Relaxed structures: P-6m2 TaN(10-10) on Fm-3m MgO(100)

5 cells of TaN(10-10) on 5 of MgO(100), with [2-42-3] along [01-3]; the film is strained by +2.7% and +1.0% in the plane and −0.5% along its normal. The learned potential PET-MAD placed the film on the substrate, for up to three pairs of terminations. DFT then relaxed up to 6 Å on each side of the interface, with the rest of the substrate held and the rest of the film rigid, and the same atoms of each slab alone.

The interface (45 Mg, 25 N, 45 O and 25 Ta atoms), relaxed in r2SCAN+rVV10:
140
Lattice="2.9591 5.9181 0 -5.9181 2.9591 0 0 0 43.2" pbc="T T F"
O -1.482 1.479 6.506
Mg -2.962 2.959 6.522
Mg -0.003 2.959 6.522
O -4.441 4.438 6.506
O -1.482 4.438 6.506
O 1.477 4.438 6.506
Mg -2.962 5.918 6.522
Mg -0.003 5.918 6.522
Mg 2.956 5.918 6.522
O -1.482 7.397 6.506
Mg -1.482 1.479 8.61
O -2.962 2.958 8.629
O -0.003 2.959 8.629
Mg -4.441 4.439 8.61
Mg -1.482 4.439 8.61
Mg 1.477 4.439 8.61
O -2.962 5.918 8.629
O -0.003 5.918 8.629
O 2.956 5.918 8.629
Mg -1.482 7.397 8.61
O -1.481 1.479 10.722
Mg -2.961 2.959 10.704
Mg -0.002 2.959 10.704
O -4.44 4.438 10.722
O -1.481 4.438 10.722
O 1.478 4.438 10.722
Mg -2.961 5.918 10.704
Mg -0.002 5.918 10.704
Mg 2.957 5.918 10.704
O -1.481 7.397 10.722
O 0 0 12.804
Mg -1.48 1.48 12.804
O -2.959 2.959 12.804
O 0 2.959 12.804
Mg -4.439 4.439 12.804
Mg -1.48 4.439 12.804
Mg 1.48 4.439 12.804
O -2.959 5.918 12.804
O 0 5.918 12.804
Mg -1.48 7.398 12.804
Mg 0 0 14.897
O -1.48 1.48 14.897
Mg -2.959 2.959 14.897
Mg 0 2.959 14.897
O -4.439 4.439 14.897
O -1.48 4.439 14.897
O 1.48 4.439 14.897
Mg -2.959 5.918 14.897
Mg 0 5.918 14.897
O -1.48 7.398 14.897
O 0 0 16.989
Mg -1.48 1.48 16.989
O -2.959 2.959 16.989
O 0 2.959 16.989
Mg -4.439 4.439 16.989
Mg -1.48 4.439 16.989
Mg 1.48 4.439 16.989
O -2.959 5.918 16.989
O 0 5.918 16.989
Mg -1.48 7.398 16.989
O -1.478 1.478 19.088
Mg -5.917 2.958 19.088
Mg -2.958 2.959 19.088
Mg 0.002 2.958 19.088
O -4.437 4.438 19.087
O -1.479 4.438 19.087
O 1.481 4.439 19.086
Mg -2.957 5.918 19.088
Mg 0.002 5.918 19.088
O -1.478 7.397 19.083
Mg -1.471 1.488 21.194
O -2.966 2.956 21.183
O 0.008 2.959 21.177
Mg -4.44 4.443 21.191
Mg -1.473 4.425 21.193
Mg 1.47 4.436 21.188
O -2.951 5.926 21.186
O -0.001 5.922 21.183
Mg -1.47 7.397 21.179
O -2.952 8.866 21.186
Mg -2.944 5.919 23.25
O -1.464 1.483 23.274
Mg -2.968 2.969 23.288
Mg 0.013 2.951 23.338
O -4.434 4.446 23.288
O -1.481 4.422 23.281
O 1.467 4.448 23.305
Mg 0.006 5.924 23.268
Mg -2.963 8.863 23.259
O -1.464 7.389 23.355
N -2.031 1.033 26.135
N 0.33 2.83 26.069
N -3.769 3.421 26.107
N -1.438 5.213 26.138
N -3.2 7.581 26.116
Ta 0.049 0.76 26.698
Ta -1.722 3.133 26.69
Ta 0.647 4.908 26.687
Ta -3.507 5.487 26.695
Ta -1.138 7.268 26.665
N -0.836 1.946 28.443
N -4.979 2.538 28.443
N 1.528 3.716 28.439
N -2.613 4.31 28.449
N -0.246 6.085 28.453
Ta -2.91 2.238 29.267
Ta -0.541 4.016 29.267
Ta -4.684 4.607 29.265
Ta 1.825 5.79 29.266
Ta -2.315 6.384 29.266
N -2.02 1.057 30.952
N 0.348 2.832 30.952
N -3.795 3.424 30.952
N -1.428 5.199 30.952
N -3.203 7.567 30.952
Ta 0.049 0.759 31.792
Ta -1.727 3.127 31.792
Ta 0.641 4.902 31.792
Ta -3.502 5.494 31.792
Ta -1.135 7.269 31.792
N -0.838 1.943 33.466
N -4.981 2.534 33.466
N 1.529 3.718 33.466
N -2.614 4.31 33.466
N -0.246 6.085 33.466
Ta -2.907 2.238 34.313
Ta -0.539 4.014 34.313
Ta -4.682 4.605 34.313
Ta 1.828 5.789 34.313
Ta -2.315 6.381 34.313
N -2.016 1.058 36
N 0.351 2.834 36
N -3.792 3.425 36
N -1.424 5.201 36
N -3.2 7.568 36
Ta 0.056 0.762 36.78
Ta -1.719 3.13 36.78
Ta 0.648 4.905 36.78
Ta -3.494 5.497 36.78
Ta -1.127 7.272 36.78

The strained slab of P-6m2 TaN(10-10) alone (25 N and 25 Ta atoms), relaxed in r2SCAN+rVV10:
50
Lattice="2.9591 5.9181 0 -5.9181 2.9591 0 0 0 24" pbc="T T F"
N -2.011 1.053 6.675
N 0.357 2.828 6.675
N -3.786 3.42 6.675
N -1.419 5.196 6.675
N -3.194 7.563 6.675
Ta 0.061 0.758 7.255
Ta -1.715 3.126 7.255
Ta 0.653 4.901 7.255
Ta -3.49 5.493 7.255
Ta -1.123 7.268 7.255
N -0.825 1.942 9.015
N -4.968 2.534 9.015
N 1.542 3.717 9.015
N -2.601 4.309 9.015
N -0.233 6.085 9.015
Ta -2.897 2.238 9.837
Ta -0.53 4.013 9.837
Ta -4.672 4.605 9.837
Ta 1.838 5.789 9.837
Ta -2.305 6.381 9.837
N -2.008 1.055 11.524
N 0.36 2.83 11.524
N -3.783 3.422 11.524
N -1.416 5.198 11.524
N -3.191 7.565 11.524
Ta 0.061 0.758 12.364
Ta -1.715 3.125 12.364
Ta 0.652 4.9 12.364
Ta -3.49 5.492 12.364
Ta -1.123 7.268 12.364
N -0.826 1.941 14.038
N -4.969 2.533 14.038
N 1.541 3.717 14.038
N -2.602 4.308 14.038
N -0.234 6.084 14.038
Ta -2.895 2.237 14.884
Ta -0.527 4.012 14.884
Ta -4.67 4.604 14.884
Ta 1.84 5.787 14.884
Ta -2.303 6.379 14.884
N -2.005 1.056 16.571
N 0.363 2.832 16.571
N -3.78 3.424 16.571
N -1.413 5.199 16.571
N -3.188 7.567 16.571
Ta 0.068 0.761 17.352
Ta -1.707 3.128 17.352
Ta 0.66 4.904 17.352
Ta -3.483 5.495 17.352
Ta -1.115 7.271 17.352
